Relaxed structures from a DFT study of La in place of Hf paired with a vacancy of O at the 180° domain wall on (010) in polar orthorhombic (Pca21) HfO2

They can include metastable forms and reference structures, such as a clean host or a free molecule. Learned potentials proposed many of the starting structures, and made any amorphous part.

The defect with the wall at one place (Hf55LaO111, charge +1), relaxed in r2SCAN+rVV10:
167
Lattice="5.0433 5.2312 0 -5.0433 5.2312 0 0.0001 0.0002 35.0619" pbc="T T T"
O 1.222 1.272 0.256
O -1.302 1.393 0.26
O 1.222 6.504 0.255
O -1.302 6.625 0.26
Hf 0.002 2.818 1.18
Hf -2.519 5.069 1.176
Hf 2.524 5.068 1.175
Hf 0.002 8.05 1.18
O -3.156 3.292 2.124
O 1.887 3.291 2.123
O -0.638 4.586 2.124
O 4.405 4.586 2.124
O -0.62 1.961 2.907
O -3.146 5.908 2.905
O 1.897 5.908 2.905
O -0.621 7.192 2.907
Hf 0.034 0.184 3.855
Hf 0.034 5.415 3.855
Hf -2.488 7.677 3.851
Hf 2.555 7.677 3.851
O -1.227 3.861 4.793
O -3.751 3.99 4.794
O 1.292 3.99 4.794
O -1.227 9.092 4.793
O 1.298 1.372 5.232
O -1.226 6.476 5.231
O 3.817 6.476 5.231
O 1.298 6.604 5.231
Hf 0.042 2.79 6.16
Hf -2.479 5.049 6.156
Hf 2.564 5.05 6.157
Hf 0.042 8.021 6.16
O -3.123 3.272 7.117
O 1.92 3.272 7.117
O -0.606 4.559 7.118
O -0.605 9.79 7.119
O -0.597 1.943 7.902
O -3.123 5.879 7.901
O 1.92 5.88 7.901
O -0.598 7.174 7.901
Hf 0.048 0.164 8.836
Hf 0.047 5.396 8.836
Hf -2.475 7.648 8.831
Hf 2.569 7.649 8.831
O 1.274 3.845 9.765
O -1.245 3.959 9.77
O 3.798 3.958 9.769
O 1.274 9.076 9.766
O -1.219 6.454 10.227
O 3.824 6.453 10.226
O -3.738 6.579 10.232
O 1.306 6.578 10.23
Hf 0.004 2.768 11.127
Hf -2.518 5.024 11.124
Hf 2.526 5.023 11.121
Hf 0.005 7.999 11.127
O -1.87 3.25 12.097
O 0.659 4.53 12.099
O -1.868 8.482 12.099
O 0.655 9.763 12.099
O 0.632 1.922 12.882
O -1.885 5.853 12.878
O 3.165 5.856 12.875
O 0.637 7.148 12.876
Hf -0.016 0.14 13.8
Hf -0.011 5.366 13.803
Hf -2.535 7.632 13.799
Hf 2.512 7.621 13.796
O 1.269 3.812 14.78
O -1.254 3.935 14.772
O 3.785 3.953 14.773
O 1.264 9.042 14.766
O -1.277 1.332 15.216
O -3.795 6.417 15.203
O 1.252 6.413 15.191
O -1.274 6.565 15.195
Hf 0.002 2.73 16.122
Hf -2.526 4.997 16.089
Hf 2.523 5.013 16.128
Hf 0.001 7.969 16.1
O -1.838 3.252 17.13
O 0.688 4.484 17.112
O -1.838 8.48 17.11
O 0.692 9.717 17.122
O -1.846 5.848 17.824
O 0.689 7.113 17.816
O 0.64 1.874 17.874
O 3.19 5.84 17.913
Hf 0.009 0.075 18.812
Hf -0.036 5.366 18.751
Hf -2.516 7.577 18.769
Hf 2.521 7.613 18.803
O 1.28 3.783 19.736
O -1.25 3.931 19.807
O 1.258 8.984 19.795
O -1.258 9.115 19.783
O 1.235 6.389 20.117
O -3.754 6.322 20.16
O -1.248 6.598 20.165
O 3.767 6.482 20.368
Hf 2.418 4.933 20.976
Hf 0.04 2.729 21.143
Hf -2.431 5.016 21.172
Hf 0.056 7.943 21.164
O 0.774 4.475 22.131
O -1.581 3.173 22.312
O 3.461 3.676 22.338
O -3.933 4.197 22.25
O 0.977 1.905 22.667
O -1.669 6.072 22.749
O 0.991 6.93 22.731
La 4.89 5.388 23.731
Hf -0.04 5.407 23.87
Hf -2.577 7.745 23.942
Hf 2.312 7.946 23.954
O 1.073 3.866 24.805
O -1.434 4.186 24.886
O 3.531 4.039 25.009
O 1.097 9.083 25.017
O -1.475 1.568 25.118
O 1.127 6.507 25.225
O -1.327 6.692 25.209
O 1.212 1.383 25.314
Hf -0.151 2.835 26.246
Hf 2.339 5.144 26.292
Hf -2.659 5.169 26.301
Hf -0.184 8.061 26.343
O -1.949 3.381 27.234
O 0.555 4.592 27.206
O 3.079 3.38 27.303
O 0.57 9.842 27.261
O -1.893 6.014 27.941
O 3.142 6.012 27.905
O 0.581 1.991 27.95
O 0.621 7.184 27.95
Hf 2.432 7.744 28.948
Hf -0.105 0.233 28.959
Hf 2.407 2.501 28.981
Hf -0.097 5.45 28.964
O 1.148 3.901 29.889
O -1.367 4.058 29.89
O 3.675 4.062 29.901
O 1.155 9.124 29.888
O 1.162 1.281 30.315
O -1.363 1.438 30.298
O 1.169 6.513 30.304
O -1.352 6.655 30.309
Hf -0.105 2.834 31.284
Hf -2.624 5.098 31.278
Hf 2.42 5.106 31.278
Hf -0.097 8.066 31.276
O -1.961 3.32 32.212
O 3.079 3.319 32.21
O 0.563 4.604 32.214
O 0.566 9.834 32.216
O 0.584 1.986 32.988
O -1.934 5.931 32.989
O 3.115 5.935 32.986
O 0.587 7.215 32.985
Hf -2.578 7.697 33.949
Hf -0.055 0.212 33.956
Hf -0.057 5.444 33.955
Hf 2.465 7.696 33.953
O -1.272 3.887 34.856
O -3.796 4.011 34.861
O 1.247 4.012 34.86
O -1.272 9.119 34.855

The defect with the wall at one place (Hf55LaO111, charge +1), relaxed in r2SCAN+rVV10:
167
Lattice="5.0433 5.2312 0 -5.0433 5.2312 0 0.0001 0.0002 35.0619" pbc="T T T"
O -1.238 1.364 0.213
O -3.76 6.471 0.215
O 1.283 6.471 0.213
O -1.238 6.595 0.215
Hf 0.061 2.789 1.11
Hf -2.462 5.046 1.112
Hf 2.582 5.045 1.109
Hf 0.06 8.021 1.11
O -3.113 3.277 2.08
O 1.931 3.278 2.083
O -0.593 4.556 2.084
O -0.591 9.79 2.077
O -0.576 1.949 2.858
O -3.093 5.882 2.862
O 1.942 5.889 2.857
O -0.576 7.185 2.863
Hf 0.071 0.167 3.783
Hf 0.073 5.407 3.781
Hf -2.45 7.666 3.787
Hf 2.595 7.658 3.781
O -1.203 3.848 4.764
O -3.729 3.975 4.757
O 1.314 3.998 4.75
O -1.211 9.082 4.751
O -1.187 6.452 5.191
O 3.851 6.453 5.168
O -3.715 6.606 5.173
O 1.334 6.612 5.188
Hf 0.057 2.775 6.085
Hf -2.464 5.04 6.082
Hf 2.571 5.067 6.103
Hf 0.056 8.007 6.101
O -3.176 3.312 7.136
O 1.89 3.305 7.07
O -0.657 9.756 7.082
O -0.663 4.512 7.16
O -0.641 1.941 7.793
O -3.131 5.912 7.791
O -0.593 7.153 7.849
O 1.886 5.915 7.875
Hf 0.09 0.154 8.723
Hf -2.464 7.657 8.724
Hf 0.058 5.385 8.797
Hf 2.606 7.683 8.808
O 1.346 3.93 9.716
O -3.724 4.01 9.817
O -1.199 9.072 9.762
O -1.195 3.822 9.979
O 3.855 6.37 10.038
O 1.255 1.444 10.053
O -1.248 6.399 10.155
O 1.328 6.64 10.276
Hf 2.59 5.031 10.964
Hf 0.098 2.717 11.208
Hf -2.539 5.113 11.159
Hf -0.041 7.967 11.157
O 1.045 4.326 12.186
O 3.629 3.952 12.334
O 1.352 8.842 12.355
O -1.27 1.689 12.456
O -3.377 6.706 12.457
O -1.406 4.378 12.655
O -0.546 6.849 12.758
La -4.926 5.341 13.747
Hf -2.295 2.778 13.876
Hf 0.144 5.215 13.863
Hf -2.165 7.676 13.928
O 1.636 4.078 14.807
O 1.385 6.708 14.788
O -0.894 3.782 14.963
O -3.434 4.082 15.03
O -0.974 8.896 15.045
O -1.064 6.374 15.202
O -3.507 6.71 15.239
O -1.183 1.35 15.307
Hf 0.262 2.722 16.322
Hf 2.83 5.031 16.277
Hf 0.349 7.922 16.277
Hf -2.269 5.123 16.351
O -2.985 3.322 17.287
O 2.026 3.338 17.275
O -0.481 4.512 17.263
O -0.455 9.748 17.255
O 1.915 6.008 17.797
O -0.574 7.115 17.891
O -0.519 1.889 17.972
O -3.078 5.96 17.959
Hf 0.189 5.401 18.943
Hf -2.317 2.445 18.966
Hf -4.854 5.383 18.978
Hf -2.335 7.686 18.965
O -1.062 3.838 19.894
O -3.579 4.003 19.902
O 1.463 4.019 19.886
O -1.059 9.061 19.896
O -1.079 1.218 20.316
O -1.07 6.459 20.294
O -3.596 6.615 20.319
O 1.453 6.608 20.271
Hf 0.189 2.787 21.279
Hf 2.711 5.049 21.284
Hf -2.327 5.058 21.279
Hf 0.198 8.011 21.278
O -2.992 3.273 22.209
O 2.044 3.276 22.212
O -0.473 4.562 22.212
O -0.475 9.784 22.213
O -0.503 1.942 22.983
O -3.023 5.889 22.989
O 2.011 5.898 22.978
O -0.507 7.173 22.981
Hf 0.14 0.175 23.95
Hf 0.137 5.408 23.953
Hf -2.383 7.659 23.951
Hf 2.661 7.661 23.952
O -3.69 3.855 24.852
O 1.353 3.856 24.851
O -1.169 3.981 24.853
O -1.168 9.211 24.852
O -1.14 1.241 25.314
O -1.141 6.473 25.316
O -3.662 6.595 25.317
O 1.382 6.594 25.314
Hf 0.076 2.793 26.235
Hf -2.446 5.043 26.235
Hf 2.598 5.042 26.234
Hf 0.076 8.024 26.235
O -1.81 3.269 27.178
O -4.331 4.566 27.178
O 0.712 4.566 27.177
O -1.809 8.501 27.178
O 0.697 1.944 27.961
O -1.824 5.891 27.961
O 3.219 5.892 27.96
O 0.698 7.175 27.96
Hf 0.041 0.171 28.908
Hf 0.041 5.402 28.908
Hf -2.481 7.665 28.908
Hf 2.563 7.664 28.908
O 1.301 3.853 29.844
O -1.221 3.982 29.844
O 3.822 3.982 29.844
O 1.301 9.085 29.844
O -1.223 1.365 30.284
O -3.745 6.471 30.284
O 1.299 6.471 30.284
O -1.223 6.596 30.284
Hf 0.029 2.788 31.21
Hf -2.493 5.047 31.21
Hf 2.551 5.047 31.21
Hf 0.029 8.02 31.21
O -1.85 3.273 32.166
O -4.372 4.563 32.166
O 0.672 4.562 32.166
O -1.85 8.504 32.166
O 0.666 1.95 32.951
O -1.856 5.885 32.951
O 3.188 5.886 32.951
O 0.666 7.181 32.951
Hf 0.02 0.175 33.883
Hf 0.02 5.407 33.883
Hf -2.502 7.659 33.883
Hf 2.541 7.66 33.884
O -1.209 3.861 34.815
O -3.731 3.975 34.814
O 1.313 3.975 34.814
O -1.209 9.091 34.813

The defect with the wall at one place (Hf55LaO111, charge +1), relaxed in r2SCAN+rVV10:
167
Lattice="5.0433 5.2312 0 -5.0433 5.2312 0 0.0001 0.0002 35.0619" pbc="T T T"
O -1.289 1.371 0.242
O -3.808 6.478 0.238
O 1.235 6.478 0.238
O -1.289 6.602 0.242
Hf 0.017 2.794 1.149
Hf -2.504 5.046 1.144
Hf 2.539 5.046 1.144
Hf 0.017 8.026 1.148
O -3.142 3.27 2.106
O 1.901 3.27 2.106
O -0.624 4.56 2.106
O -0.624 9.792 2.106
O -0.6 1.94 2.889
O -3.126 5.882 2.887
O 1.917 5.882 2.887
O -0.601 7.171 2.888
Hf 0.054 0.161 3.824
Hf 0.053 5.393 3.823
Hf -2.469 7.652 3.819
Hf 2.574 7.654 3.819
O -1.212 3.839 4.775
O -3.735 3.967 4.776
O 1.307 3.965 4.775
O -1.212 9.069 4.774
O -1.204 6.452 5.213
O 3.84 6.452 5.213
O -3.723 6.582 5.214
O 1.32 6.581 5.212
Hf 0.059 2.766 6.128
Hf -2.461 5.028 6.127
Hf 2.583 5.026 6.122
Hf 0.06 7.996 6.129
O -3.105 3.251 7.098
O 1.935 3.252 7.1
O -0.589 4.533 7.101
O -0.588 9.765 7.1
O -0.575 1.921 7.885
O -3.101 5.856 7.885
O 1.946 5.853 7.878
O -0.572 7.154 7.884
Hf 0.065 0.145 8.804
Hf 0.075 5.369 8.806
Hf -2.452 7.629 8.802
Hf 2.591 7.621 8.797
O 1.296 9.055 9.741
O 1.303 3.826 9.755
O -1.219 3.926 9.751
O -1.225 9.174 9.75
O -1.194 6.425 10.203
O 3.848 6.43 10.222
O -3.714 6.558 10.216
O 1.332 6.557 10.204
Hf 0.027 2.741 11.106
Hf -2.501 4.992 11.073
Hf 2.55 5.006 11.112
Hf 0.026 7.978 11.084
O -1.848 3.233 12.09
O 0.681 4.506 12.076
O -1.847 8.461 12.073
O 0.682 9.738 12.085
O -1.86 5.831 12.829
O 0.671 7.131 12.822
O 0.625 1.891 12.878
O 3.177 5.827 12.914
Hf -0.028 5.374 13.737
Hf 0.017 0.083 13.796
Hf -2.509 7.572 13.754
Hf 2.529 7.614 13.786
O 1.288 3.792 14.711
O -1.241 3.924 14.78
O 1.268 8.996 14.767
O -1.249 9.108 14.758
O -3.744 6.331 15.148
O 1.248 6.401 15.108
O -1.238 6.593 15.154
O 3.781 6.475 15.354
Hf 2.427 4.931 15.954
Hf 0.047 2.732 16.123
Hf 0.066 7.951 16.14
Hf -2.42 5.013 16.151
O 0.771 4.487 17.104
O -3.936 4.207 17.22
O -1.586 3.172 17.284
O 3.46 3.678 17.316
O 0.97 1.917 17.657
O -1.681 6.066 17.741
O 0.973 6.945 17.723
La -0.147 0.157 18.713
Hf -0.038 5.41 18.852
Hf -2.572 7.743 18.925
Hf 2.317 7.945 18.937
O 1.077 3.868 19.785
O -1.431 4.184 19.867
O 3.535 4.037 19.99
O 1.103 9.083 19.998
O -1.47 1.567 20.098
O 1.133 6.507 20.209
O -1.321 6.69 20.194
O 1.218 1.383 20.297
Hf -0.146 2.834 21.228
Hf 2.343 5.142 21.273
Hf -2.654 5.168 21.283
Hf -0.178 8.06 21.325
O -1.942 3.381 22.218
O 0.562 4.589 22.19
O 0.578 9.839 22.245
O 3.088 3.381 22.288
O 0.584 1.988 22.93
O -1.889 6.014 22.922
O 3.146 6.013 22.884
O 0.625 7.181 22.931
Hf -0.107 0.231 23.94
Hf -0.098 5.447 23.946
Hf 2.43 7.744 23.93
Hf 2.406 2.501 23.962
O 1.144 3.895 24.877
O -1.371 4.061 24.878
O 3.672 4.066 24.89
O 1.152 9.118 24.876
O 1.16 1.273 25.293
O -1.365 1.444 25.277
O 1.167 6.505 25.283
O -1.354 6.661 25.288
Hf -0.105 2.83 26.269
Hf -2.624 5.101 26.264
Hf 2.42 5.108 26.264
Hf -0.097 8.062 26.262
O -1.94 3.335 27.217
O 3.101 3.333 27.216
O 0.584 4.588 27.218
O 0.587 9.818 27.22
O 0.598 1.966 27.953
O -1.921 5.949 27.954
O 3.129 5.953 27.95
O 0.601 7.195 27.95
Hf -0.075 0.204 28.94
Hf -0.078 5.436 28.939
Hf -2.597 7.704 28.934
Hf 2.446 7.704 28.937
O 1.185 3.878 29.87
O -1.335 4.021 29.871
O 3.709 4.021 29.871
O 1.185 9.108 29.872
O 1.191 1.263 30.298
O -1.333 1.402 30.299
O 1.191 6.494 30.297
O -1.333 6.634 30.298
Hf -0.072 2.812 31.249
Hf -2.595 5.075 31.246
Hf 2.448 5.075 31.245
Hf -0.073 8.043 31.25
O -1.938 3.298 32.193
O 3.105 3.297 32.193
O 0.587 4.582 32.194
O 0.587 9.813 32.194
O 0.598 1.965 32.973
O -1.919 5.905 32.972
O 3.124 5.905 32.972
O 0.599 7.196 32.973
Hf -0.041 0.19 33.924
Hf -0.041 5.421 33.924
Hf -2.562 7.672 33.92
Hf 2.481 7.672 33.92
O -1.259 3.866 34.838
O -3.783 3.986 34.842
O 1.261 3.986 34.842
O -1.259 9.097 34.838

The defect with the wall at one place (Hf55LaO111, charge +1), relaxed in r2SCAN+rVV10:
167
Lattice="5.0433 5.2312 0 -5.0433 5.2312 0 0.0001 0.0002 35.0619" pbc="T T T"
O -1.292 1.367 0.242
O -3.811 6.474 0.238
O 1.232 6.474 0.238
O -1.292 6.598 0.242
Hf 0.013 2.79 1.148
Hf -2.508 5.042 1.143
Hf 2.535 5.042 1.143
Hf 0.013 8.021 1.148
O -3.148 3.267 2.106
O 1.895 3.267 2.106
O -0.63 4.555 2.107
O -0.63 9.786 2.107
O -0.606 1.935 2.887
O -3.131 5.878 2.885
O 1.912 5.878 2.885
O -0.605 7.167 2.887
Hf 0.05 0.156 3.822
Hf 0.049 5.387 3.821
Hf -2.473 7.649 3.817
Hf 2.569 7.649 3.817
O -1.217 3.83 4.778
O -3.74 3.965 4.779
O 1.302 3.964 4.779
O -1.217 9.061 4.779
O -1.209 6.44 5.208
O 3.835 6.441 5.208
O -3.728 6.583 5.208
O 1.315 6.582 5.21
Hf 0.05 2.758 6.128
Hf -2.47 5.025 6.126
Hf 2.574 5.025 6.125
Hf 0.051 7.988 6.131
O -3.138 3.26 7.12
O 1.9 3.263 7.12
O -0.622 4.511 7.121
O -0.621 9.743 7.12
O -0.602 1.897 7.864
O -3.127 5.868 7.861
O 1.924 5.863 7.867
O -0.597 7.13 7.864
Hf 0.073 0.135 8.802
Hf 0.08 5.355 8.805
Hf -2.449 7.628 8.798
Hf 2.598 7.625 8.801
O -1.187 3.796 9.777
O -3.715 3.944 9.767
O 1.324 3.939 9.784
O -1.194 9.041 9.773
O -1.176 6.414 10.194
O 3.872 6.42 10.219
O -3.696 6.559 10.199
O 1.349 6.556 10.208
Hf 0.085 2.727 11.131
Hf -2.439 5 11.094
Hf 2.61 4.998 11.122
Hf 0.082 7.976 11.096
O -3.082 3.213 12.088
O 1.952 3.225 12.093
O -0.583 4.487 12.105
O -0.561 9.731 12.113
O -0.572 7.108 12.829
O -0.542 1.896 12.94
O -3.088 5.812 12.851
O 1.982 5.826 12.893
Hf -4.939 5.33 13.83
Hf 0.069 5.38 13.768
Hf -2.426 7.561 13.767
Hf 2.624 7.634 13.777
O 1.323 3.802 14.705
O 1.322 9.047 14.719
O -1.196 3.924 14.773
O -1.216 9.097 14.752
O -3.661 6.521 15.189
O -1.142 6.451 15.18
O 1.357 6.577 15.159
O 3.892 6.345 15.376
Hf 2.452 4.931 15.951
Hf 0.067 2.745 16.123
Hf 0.102 7.986 16.111
Hf -2.382 5.003 16.15
O -4.01 4.296 17.118
O 0.723 4.568 17.063
O -1.664 3.149 17.235
O 3.404 3.687 17.315
O 0.895 2.008 17.736
O -1.766 6.04 17.794
O 0.857 7.048 17.796
La -0.13 0.155 18.715
Hf -0.048 5.434 18.863
Hf -2.571 7.746 18.94
Hf 2.335 7.926 18.966
O 1.094 3.899 19.788
O -1.414 4.164 19.862
O 3.559 4.026 19.996
O 1.127 9.093 19.994
O -1.459 1.551 20.112
O 1.148 6.514 20.228
O -1.312 6.678 20.219
O 1.227 1.394 20.321
Hf -0.129 2.84 21.233
Hf 2.358 5.136 21.276
Hf -2.639 5.168 21.287
Hf -0.162 8.064 21.328
O -1.937 3.375 22.215
O 0.57 4.591 22.195
O 0.585 9.842 22.244
O 3.095 3.374 22.291
O 0.584 1.993 22.942
O -1.891 6.005 22.936
O 3.147 6.008 22.894
O 0.624 7.184 22.942
Hf -0.099 0.23 23.944
Hf 2.438 7.742 23.933
Hf -0.091 5.447 23.953
Hf -2.63 7.731 23.968
O 1.152 3.895 24.881
O -1.363 4.057 24.88
O 3.68 4.063 24.892
O 1.16 9.118 24.878
O 1.167 1.272 25.299
O -1.358 1.44 25.282
O 1.175 6.506 25.288
O -1.347 6.658 25.294
Hf -0.099 2.828 26.272
Hf -2.618 5.098 26.265
Hf 2.426 5.106 26.267
Hf -0.09 8.061 26.264
O -1.936 3.332 27.219
O 3.106 3.331 27.218
O 0.588 4.587 27.22
O 0.591 9.817 27.222
O 0.6 1.964 27.957
O -1.919 5.946 27.957
O 3.131 5.95 27.954
O 0.603 7.194 27.953
Hf -0.073 0.201 28.942
Hf -0.075 5.433 28.941
Hf -2.594 7.702 28.936
Hf 2.448 7.701 28.939
O 1.187 3.876 29.871
O -1.332 4.017 29.872
O 3.711 4.018 29.872
O 1.187 9.106 29.873
O 1.193 1.261 30.3
O -1.331 1.398 30.301
O 1.193 6.492 30.299
O -1.331 6.63 30.3
Hf -0.071 2.809 31.249
Hf -2.594 5.072 31.246
Hf 2.449 5.072 31.245
Hf -0.072 8.04 31.25
O -1.939 3.294 32.193
O 3.104 3.294 32.193
O 0.587 4.579 32.195
O 0.587 9.81 32.195
O 0.597 1.962 32.974
O -1.921 5.902 32.973
O 3.122 5.902 32.973
O 0.597 7.193 32.974
Hf -0.043 0.186 33.924
Hf -0.043 5.417 33.924
Hf -2.565 7.668 33.919
Hf 2.479 7.668 33.919
O -1.261 3.862 34.838
O -3.786 3.982 34.842
O 1.258 3.982 34.842
O -1.261 9.093 34.838

The defect with the wall at one place (Hf55LaO111, charge +1), relaxed in r2SCAN+rVV10:
167
Lattice="5.0433 5.2312 0 -5.0433 5.2312 0 0.0001 0.0002 35.0619" pbc="T T T"
O -1.219 1.374 0.244
O -3.739 6.484 0.241
O 1.304 6.484 0.241
O -1.219 6.605 0.243
Hf -2.44 5.052 1.15
Hf 0.081 2.8 1.153
Hf 2.603 5.052 1.15
Hf 0.081 8.03 1.153
O -3.083 3.277 2.102
O 1.96 3.277 2.102
O -0.564 4.568 2.103
O -0.564 9.799 2.103
O -0.55 1.95 2.885
O -3.075 5.888 2.884
O 1.968 5.889 2.884
O -0.551 7.181 2.885
Hf 0.097 0.171 3.824
Hf 0.097 5.403 3.824
Hf -2.425 7.662 3.821
Hf 2.618 7.662 3.821
O -1.173 3.848 4.771
O -3.696 3.979 4.771
O 1.347 3.979 4.771
O -1.173 9.079 4.77
O -1.168 1.227 5.202
O -1.168 6.458 5.203
O -3.688 6.599 5.203
O 1.355 6.598 5.203
Hf 0.089 2.775 6.126
Hf -2.432 5.043 6.125
Hf 2.611 5.043 6.122
Hf 0.089 8.006 6.126
O -3.106 3.281 7.107
O 1.937 3.282 7.11
O -0.588 4.531 7.111
O -0.588 9.763 7.108
O -0.574 1.92 7.852
O -3.098 5.886 7.853
O 1.942 5.888 7.851
O -0.574 7.155 7.855
Hf 0.093 0.15 8.797
Hf 0.097 5.385 8.797
Hf -2.428 7.65 8.796
Hf 2.615 7.644 8.792
O -1.176 3.825 9.765
O -3.698 3.96 9.759
O 1.345 3.974 9.762
O -1.18 9.06 9.762
O -1.163 6.433 10.187
O 3.879 6.437 10.18
O -3.683 6.579 10.19
O 1.363 6.583 10.197
Hf 0.092 2.755 11.098
Hf -2.429 5.015 11.09
Hf 2.615 5.032 11.113
Hf 0.09 7.99 11.104
O -3.105 3.261 12.108
O 1.953 3.258 12.074
O -0.592 4.506 12.115
O -0.572 9.757 12.079
O -0.568 1.911 12.825
O -3.087 5.846 12.844
O -0.567 7.125 12.834
O 1.94 5.865 12.885
Hf -2.446 7.597 13.748
Hf 0.118 0.133 13.764
Hf 0.08 5.372 13.78
Hf 2.622 7.636 13.798
O -1.204 9.04 14.641
O 1.322 3.895 14.689
O -1.189 3.814 14.792
O -3.709 3.928 14.789
O 3.899 6.414 15.107
O -1.157 6.439 15.173
O -3.679 6.579 15.215
O 1.393 6.536 15.311
Hf 2.653 4.92 15.906
Hf 0.077 2.766 16.124
Hf -2.426 5.043 16.122
Hf 0.068 7.976 16.139
O -0.753 9.678 16.947
O -0.62 4.536 17.111
O 1.826 3.484 17.202
O -3.256 3.401 17.268
O -0.825 1.92 17.711
O -2.86 6.038 17.828
O -0.509 7.198 17.909
La -4.87 5.258 18.831
Hf -2.349 2.566 18.911
Hf -0.084 5.356 18.867
Hf -2.441 7.726 18.912
O 1.707 6.112 19.331
O 1.147 3.765 19.791
O -1.321 4.065 19.882
O 3.681 3.943 19.965
O 1.32 8.75 20.151
O -1.026 6.518 20.326
O -1.226 1.436 20.417
O -3.548 6.621 20.368
Hf 2.509 5.135 21.212
Hf 0.062 2.789 21.288
Hf -2.494 5.065 21.355
Hf -0.15 8.08 21.418
O 0.691 4.676 22.129
O -4.369 4.642 22.248
O -1.722 3.402 22.325
O 3.149 3.427 22.303
O -1.761 6.038 22.95
O 0.81 7.159 22.882
O 0.725 1.992 23.007
O 3.232 5.966 22.952
Hf 0.035 5.426 23.944
Hf 0.002 0.228 23.977
Hf -2.516 7.719 24.02
Hf 2.576 7.709 23.96
O 1.264 3.899 24.888
O 3.795 4.047 24.911
O -1.238 4.059 24.914
O 1.273 9.109 24.875
O -1.236 1.428 25.322
O -3.754 6.509 25.334
O 1.282 6.5 25.285
O -1.22 6.647 25.306
Hf 0.013 2.835 26.298
Hf -2.502 5.089 26.283
Hf 2.533 5.102 26.287
Hf 0.025 8.056 26.278
O -1.833 3.324 27.236
O -4.349 4.584 27.229
O 0.697 4.588 27.235
O -1.838 8.553 27.224
O 0.695 1.963 27.978
O -1.817 5.946 27.968
O 3.227 5.944 27.971
O 0.708 7.188 27.963
Hf 0.026 0.198 28.956
Hf 0.023 5.433 28.96
Hf -2.497 7.701 28.952
Hf 2.547 7.698 28.959
O 1.28 3.876 29.88
O -1.24 4.018 29.881
O 3.803 4.017 29.878
O 1.28 9.105 29.879
O -1.235 1.394 30.313
O -3.755 6.494 30.311
O 1.287 6.495 30.311
O -1.235 6.629 30.309
Hf 0.018 2.812 31.26
Hf -2.505 5.072 31.258
Hf 2.539 5.071 31.258
Hf 0.017 8.044 31.262
O -1.857 3.293 32.197
O -4.376 4.586 32.198
O 0.667 4.586 32.198
O -1.857 8.525 32.197
O 0.676 1.966 32.98
O -1.843 5.907 32.979
O 3.199 5.906 32.98
O 0.675 7.197 32.98
Hf 0.032 0.191 33.932
Hf 0.033 5.422 33.932
Hf -2.489 7.675 33.929
Hf 2.554 7.675 33.929
O -1.189 3.869 34.838
O -3.712 3.991 34.841
O 1.331 3.99 34.841
O -1.189 9.1 34.839
